Relaxed structures: amorphous Si37B35N28 at 2.415 g/cm³

A learned potential made each cell by melting and quenching, and DFT then relaxed it at 0 K.

A cell of the glass, at a fixed density (B34N28Si36), relaxed in r2SCAN+rVV10:
98
Lattice="10.6783 0 0 0 10.6783 0 0 0 10.6783" pbc="T T T"
B 1.949 8.917 0.109
N 1.11 1.493 0.276
Si 6.843 2.905 0.404
Si 7.548 8.63 0.646
N 1.093 3.984 0.863
Si 4.621 2.28 0.989
Si 9.546 7.394 1.01
Si 7.965 0.873 1.059
B 5.036 0.296 1.331
Si 8.087 5.674 1.444
N 2.291 9.07 1.481
Si 6.19 6.945 1.843
Si 0.932 1.136 1.972
B 7.648 3.832 1.974
Si 2.038 4.531 2.055
Si 4.186 5.632 2.129
Si 3.443 10.21 2.138
B 3.902 3.552 2.463
B 1.266 8.913 2.522
Si 9.523 1.896 2.629
N 0.466 10.12 2.666
Si 6.353 0.678 2.821
Si 7.447 9.238 2.915
B 9.221 6.613 2.964
Si 2.716 2.079 3.213
B 8.292 3.229 3.533
B 5.128 4.293 3.546
N 1.371 7.815 3.51
B 6.754 3.815 3.572
Si 1.144 6.057 3.596
N 10.125 5.719 3.704
B 10.092 10.232 3.673
B 6.199 7.666 3.85
B 8.196 7.534 3.999
N 9.749 0.89 4.05
B 6.973 2.096 4.134
Si 4.653 6.328 4.257
B 8.907 9.181 4.343
Si 5.509 9.542 4.425
Si 3.193 10.023 4.459
Si 9.648 4.357 4.716
B 2.103 8.288 4.658
B 7.169 6.883 5.14
Si 8.451 1.111 5.169
Si 7.469 4.939 5.176
Si 2.298 1.351 5.344
B 7.812 9.809 5.497
Si 4.763 4.242 5.629
N 3.839 5.725 5.726
Si 2.08 5.828 5.738
B 8.492 8.199 5.67
Si 5.951 1.591 5.823
N 2.005 7.556 5.926
B 6.355 10.384 5.983
B 0.128 3.854 6.299
Si 3.941 2.367 6.631
N 6.432 4.401 6.558
N 1.134 4.81 6.83
B 1.185 8.338 6.772
B 9.009 2.058 6.96
Si 7.198 7.433 7.017
N 10.382 2.708 7.065
Si 9.888 8.141 7.162
Si 7.18 2.771 7.387
N 1.641 9.564 7.363
Si 5.859 9.902 7.747
N 5.868 8.165 7.82
N 9.873 9.838 7.79
B 0.534 10.39 7.842
Si 8.592 0.291 7.892
N 7.908 6.258 8.139
B 0.483 2.305 8.25
Si 6.567 5.089 8.348
B 9.316 6.574 8.37
B 4.826 7.365 8.409
N 4.376 10.576 8.367
Si 2.989 9.568 8.48
N 0.829 0.946 8.556
Si 1.058 4.926 8.608
N 5.042 5.948 8.648
Si 4.476 3.135 8.843
N 3.553 7.954 8.787
N 7.193 10.448 8.758
B 3.885 5.086 8.896
N 2.571 5.666 9.046
N 0.924 3.307 9.171
B 6.538 3.353 9.162
N 10.457 5.997 9.158
B 2.534 7.08 9.315
B 4.578 0.609 9.651
B 1.404 0.617 9.863
N 2.16 10.043 9.912
N 4.005 1.904 10.007
B 0.201 6.969 10.2
N 1.48 7.63 10.164
B 6.863 10.325 10.211
B 1.056 2.955 10.593
N 5.495 10.661 10.61

A cell of the glass, at a fixed density (B36N28Si38), relaxed in r2SCAN+rVV10:
102
Lattice="10.8324 0 0 0 10.8324 0 0 0 10.8324" pbc="T T T"
B 7.187 9.486 0.03
B 10.75 2.43 0.068
Si 5.965 2.484 0.123
N 6.272 8.366 0.178
N 6.121 4.254 0.34
Si 2.768 0.649 0.642
B 10.419 3.898 0.598
N 1.44 8.045 0.558
B 9.186 10.827 0.592
Si 8.774 2.399 0.745
Si 1.226 6.309 0.726
B 3.91 6.484 0.706
B 0.139 10.574 0.66
B 0.868 1.336 1.008
N 2.798 5.623 0.962
N 8.184 9.877 1.005
B 0.471 8.934 1.169
N 5.232 6.378 1.31
Si 2.764 3.918 1.359
B 6.114 7.572 1.376
B 5.952 5.108 1.518
B 0.865 3.185 1.6
B 10.131 0.921 1.707
Si 5.611 1.461 2.237
B 10.484 4.644 2.16
N 0.342 5.945 2.18
N 10.411 8.354 2.179
Si 8.856 9.143 2.469
Si 3.851 10.715 2.526
Si 7.929 3.543 2.664
N 6.719 4.79 2.666
B 10.53 7.036 2.811
Si 4.127 3.113 3.096
N 9.361 4.461 3.097
Si 7.19 7.716 3.082
Si 0.513 2.163 3.326
Si 9.365 0.403 3.521
Si 2.658 1.474 3.727
B 6.717 5.821 3.836
Si 7.258 1.384 3.875
B 3.52 9.196 3.952
B 9.079 5.46 4.062
N 9.831 6.701 4.061
N 4.563 8.313 4.251
N 5.333 5.914 4.438
B 4.333 6.926 4.545
Si 6.144 8.971 4.707
N 2.321 9.363 4.738
Si 4.595 4.427 4.91
N 7.831 5.252 4.903
B 9.82 7.629 5.133
B 6.484 0.041 5.264
B 2.931 6.319 5.278
B 1.376 8.382 5.28
N 10.786 8.697 5.277
Si 7.37 3.478 5.368
Si 2.711 0.105 5.509
Si 10.154 10.319 5.494
N 3.108 4.924 5.645
Si 0.203 2.855 5.707
N 1.757 7.032 5.784
N 5.734 3.593 5.928
N 8.883 7.355 6.213
B 7.92 6.008 6.271
Si 4.867 0.412 6.394
Si 8.071 0.069 6.524
Si 0.82 0.8 6.556
Si 8.882 2.297 6.7
Si 1.888 4.386 6.801
B 1.176 6.333 6.916
Si 6.302 8.071 6.947
N 6.647 6.357 6.981
B 9.738 6.441 7.054
N 8.961 5.286 7.161
Si 5.302 2.52 7.281
Si 8.419 8.776 7.451
N 0.119 6.851 7.738
B 6.369 5.698 8.162
N 5.208 8.474 8.23
Si 3.135 2.92 8.268
Si 4.964 10.226 8.448
B 6.958 2.911 8.542
Si 1.724 1.023 8.594
B 8.815 2.582 8.694
Si 8.834 4.557 8.713
N 7.009 4.446 8.759
B 10.334 6.969 9.062
Si 9.945 8.941 9.075
Si 7.066 10.777 9.288
N 5.712 6.126 9.367
Si 2.913 10.151 9.562
B 9.588 1.442 9.669
N 9.644 5.8 9.652
B 7.587 1.85 9.822
Si 5.222 7.713 9.756
B 6.224 4.943 9.962
B 10.075 10.678 9.97
B 0.449 1.066 10.101
Si 3.67 2.618 10.524
B 2.559 8.411 10.532
B 10.586 5.305 10.573
N 3.712 7.579 10.57

A cell of the glass, at a fixed density (B36N28Si38), relaxed in r2SCAN+rVV10:
102
Lattice="10.8324 0 0 0 10.8324 0 0 0 10.8324" pbc="T T T"
N 3.652 4.071 0.03
N 2.413 7.081 0.022
Si 5.902 8.782 0.396
Si 3.722 9.715 0.422
B 4.809 4.702 0.524
N 3.118 0.495 0.62
Si 8.294 9.105 0.588
B 9.339 4.423 0.797
B 9.768 6.194 0.812
Si 2.306 3.412 0.925
N 1.184 4.699 1.041
B 7.961 5.769 0.99
B 10.242 1.33 1.304
Si 8.349 0.584 1.371
B 8.658 7.364 1.411
B 2.365 7.574 1.35
N 2.989 8.807 1.695
B 2.486 0.952 1.804
B 10.706 4.886 1.764
Si 6.261 2.314 1.968
B 0.449 0.478 2.191
N 2.681 2.335 2.214
Si 9.824 2.96 2.387
Si 5.126 5.265 2.43
B 7.69 4.909 2.53
B 7.692 6.633 2.541
Si 5.889 7.492 2.517
N 1.625 0.036 2.674
N 5.024 1.33 2.761
B 9.401 7.239 2.881
Si 1.501 6.689 2.957
B 3.778 2.095 3.164
B 6.508 3.837 3.249
B 10.495 5.86 3.175
Si 2.596 9.409 3.261
B 5.465 0.222 3.536
Si 7.534 10.65 3.532
B 8.765 5.745 3.631
N 3.94 4.995 3.659
B 2.538 5.173 3.756
B 8.159 4.091 4.001
N 1.878 8.059 4.002
Si 9.223 8.929 4.032
B 9.581 3.048 4.278
N 3.686 2.554 4.496
N 1.741 4.252 4.547
Si 4.893 3.822 4.564
Si 10.819 4.595 4.73
Si 5.456 8.144 4.776
Si 4.221 10.121 4.796
B 2.348 3.052 4.986
B 8.56 2.609 5.441
B 2.042 7.609 5.385
Si 7.685 8 5.527
Si 0.129 9.503 5.531
Si 8.206 5.627 5.588
Si 7.68 0.868 5.682
N 4.845 6.883 5.805
Si 2.163 10.645 5.983
B 3.441 6.682 6.065
N 5.094 4.207 6.216
N 0.979 8.073 6.24
Si 1.784 1.968 6.527
B 9.971 5.076 6.514
Si 5.994 5.682 6.455
Si 9.57 10.804 6.965
N 3.156 5.625 7.051
Si 5.78 0.833 7.169
Si 9.227 3.327 7.171
B 3.988 4.445 7.188
B 1.733 8.411 7.44
B 9.854 6.229 7.52
N 2.243 9.762 7.519
Si 3.721 1.909 7.788
Si 10.736 1.761 7.935
Si 7.723 7.83 7.873
B 2.294 5.989 8.147
N 3.88 3.571 8.347
N 9.382 7.184 8.348
B 6.598 5.84 8.355
N 2.002 7.409 8.424
Si 8.451 9.835 8.709
B 2.833 10.233 8.74
N 3.149 0.809 9.015
N 7.156 4.792 9.14
Si 6.418 0.055 9.219
N 2.028 5.051 9.195
Si 5.651 7.504 9.208
Si 8.209 3.441 9.273
B 3.142 4.144 9.451
B 9.845 7.629 9.661
B 2.515 7.918 9.684
N 2.943 9.271 9.795
N 9.325 8.964 10.011
B 2.669 1.249 10.301
Si 10.768 2.214 10.329
N 9.581 3.629 10.4
N 1.717 2.364 10.508
Si 6.444 5.593 10.531
N 10.561 6.642 10.506
Si 6.962 1.839 10.613
Si 1.277 5.825 10.552

A cell of the glass, at a fixed density (B34N28Si36), relaxed in r2SCAN+rVV10:
98
Lattice="10.6783 0 0 0 10.6783 0 0 0 10.6783" pbc="T T T"
Si 0.489 1.706 0.052
N 7.822 3.254 0.056
B 9.893 5.046 0.262
B 7.763 7.92 0.323
B 6.181 0.868 0.465
Si 9.528 6.95 0.597
Si 10.506 10.252 0.68
N 5.027 0.095 0.815
B 5.943 7.79 0.798
B 5.728 6.155 1.03
B 3.951 0.985 1.275
B 8.018 2.413 1.272
Si 10.435 3.533 1.408
N 7.13 1.282 1.492
Si 0.641 8.219 1.45
B 7.145 7.017 1.819
Si 5.272 9.387 1.814
N 9.133 2.62 2.193
Si 2.117 5.08 2.266
B 7.489 0.247 2.485
N 3.952 1.497 2.625
N 0.979 3.828 2.595
N 6.804 9.674 2.581
Si 5.009 5.455 2.725
N 3.65 4.402 2.803
B 7.526 8.449 2.81
B 7.556 5.73 2.994
B 9.532 1.526 3.103
N 4.057 9.66 3.059
N 8.697 0.367 3.253
N 6.501 4.779 3.318
Si 1.331 7.087 3.373
B 4.274 0.369 3.464
Si 3.82 2.922 3.623
N 8.729 8.514 3.585
N 0.137 1.507 3.79
N 8.745 5.739 3.821
B 9.243 9.84 3.855
Si 0.911 3.005 4.08
Si 9.698 7.172 4.181
B 6.46 3.819 4.401
Si 4.605 7.013 4.401
B 4.124 8.911 4.37
B 0.607 0.367 4.547
N 5.304 2.964 4.541
N 2.481 2.72 4.726
B 2.696 7.727 4.718
N 10.417 9.898 4.669
N 4.909 0.547 4.754
Si 8.967 4.625 5.137
B 5.581 1.718 5.216
N 10.535 3.869 5.159
N 1.886 0.327 5.271
N 7.542 3.69 5.371
B 5.079 9.948 5.396
B 2.564 1.562 5.662
Si 2.236 9.353 5.852
N 6.551 1.633 6.288
B 9.593 7.264 6.281
Si 10.571 9.08 6.253
Si 5.581 6.521 6.412
N 6.063 9.876 6.464
B 7.171 2.918 6.588
B 10.64 4.154 6.554
Si 2.451 6.895 6.554
B 6.849 0.355 6.863
B 9.407 5.539 6.865
N 3.146 1.761 6.976
Si 7.76 6.899 7.031
Si 3.899 5.483 7.645
Si 0.373 6.524 7.613
Si 5.628 8.607 7.589
Si 2.753 3.367 7.661
N 7.885 0.156 7.901
N 7.277 3.446 7.935
B 0.749 3.536 7.878
Si 9.611 10.429 7.862
Si 3.369 9.063 7.961
Si 2.541 0.63 8.24
Si 0.337 1.562 8.4
Si 8.121 4.944 8.361
B 2.776 7.588 9.13
Si 6.937 7.461 9.245
B 7.451 0.279 9.263
Si 0.528 4.905 9.409
B 10.199 9.362 9.434
Si 6.642 2.884 9.499
B 3.794 6.286 9.568
N 6.421 1.199 9.705
Si 0.906 8.037 9.771
Si 3.504 3.286 9.868
N 5.222 3.784 9.971
B 5.328 6.781 10.19
B 8.544 4.41 10.308
B 5.104 5.157 10.35
Si 2.709 1.257 10.497
Si 8.503 9.69 10.521
Si 2.46 5.187 10.624

A cell of the glass, at a fixed density (B36N28Si38), relaxed in r2SCAN+rVV10:
102
Lattice="10.8324 0 0 0 10.8324 0 0 0 10.8324" pbc="T T T"
Si 8.398 5.199 0.069
Si 7.523 2.154 0.24
Si 7.192 9.766 0.181
Si 2.671 10.173 0.159
B 9.534 1.883 0.58
Si 5.662 7.936 0.85
B 3.779 0.695 1.114
Si 5.357 5.515 1.112
Si 0.732 9.858 1.396
N 9.792 7.425 1.624
N 8.171 5.492 1.804
Si 2.258 1.396 2.181
Si 6.5 2.042 2.352
Si 10.468 2.314 2.426
Si 1.692 3.982 2.391
B 6.88 5.411 2.448
B 9.061 6.441 2.422
B 10.787 8.25 2.398
Si 7.355 10.464 2.501
Si 3.511 5.843 2.554
B 4.807 8.349 2.732
Si 4.777 0.553 2.847
B 0.601 0.494 2.854
Si 9.805 10.112 2.956
N 3.602 7.566 3.051
B 5.693 9.614 3.436
B 2.566 2.725 3.65
N 0.72 7.68 3.565
N 4.326 4.915 3.849
N 6.701 5.725 3.881
N 9.08 6.506 3.88
B 3.996 3.581 3.955
Si 2.328 8.084 4.135
Si 7.547 1.404 4.21
B 4.01 1.966 4.237
B 5.469 5.453 4.606
B 7.841 6.288 4.584
N 2.63 9.719 4.591
Si 1.401 0.145 4.701
Si 9.524 2.395 4.696
Si 10.498 6.948 4.741
B 2.346 1.89 5.211
Si 6.39 10.419 5.198
N 0.445 5.587 5.541
N 2.313 7.242 5.65
B 1.851 5.842 5.787
B 3.46 9.933 5.774
N 0.185 10.288 5.79
Si 4.334 0.925 5.891
N 7.698 6.659 5.989
N 9.901 7.985 6.012
N 5.327 5.684 6.051
Si 9.957 0.784 6.303
N 2.794 4.89 6.252
Si 8.745 3.95 6.356
B 10.664 4.608 6.417
B 10.565 9.152 6.55
B 6.518 6.226 6.741
B 8.687 7.497 6.673
Si 2.223 3.278 6.76
B 4.045 5.466 6.777
B 2.495 7.949 6.877
N 3.443 9.052 6.905
Si 7.997 10.533 7.061
N 0.552 3.687 7.244
B 4.803 1.599 7.686
N 10.684 1.315 7.772
N 8.444 7.89 8.033
B 3.55 2.6 8.113
B 10.633 2.737 8.147
N 1.734 7.513 8.089
N 10.598 9.242 8.114
Si 6.814 1.282 8.198
N 3.969 5.838 8.2
N 6.624 6.261 8.195
Si 8.015 3.246 8.383
B 8.995 9.196 8.496
Si 3.84 9.703 8.496
B 0.515 7.997 8.683
Si 0.452 0.04 8.785
B 7.725 6.964 8.849
B 5.17 0.34 8.934
B 3.661 1.147 9.04
Si 5.385 5.517 9.095
B 2.342 0.057 9.152
Si 2.693 6.53 9.18
N 10.806 7.321 9.839
N 1.669 5.439 10.046
Si 3.942 3.012 10.11
B 7.21 3.879 10.131
B 0.285 5.883 10.144
B 6.372 0.582 10.182
Si 10.523 3.181 10.193
N 8.115 6.792 10.231
N 8.855 9.414 10.188
Si 3.816 8.239 10.328
B 5.526 4.19 10.438
B 4.707 1.018 10.545
N 10.096 4.914 10.515
Si 10.031 0.008 10.759
Si 1.893 3.822 10.793
Si 9.421 7.786 10.77
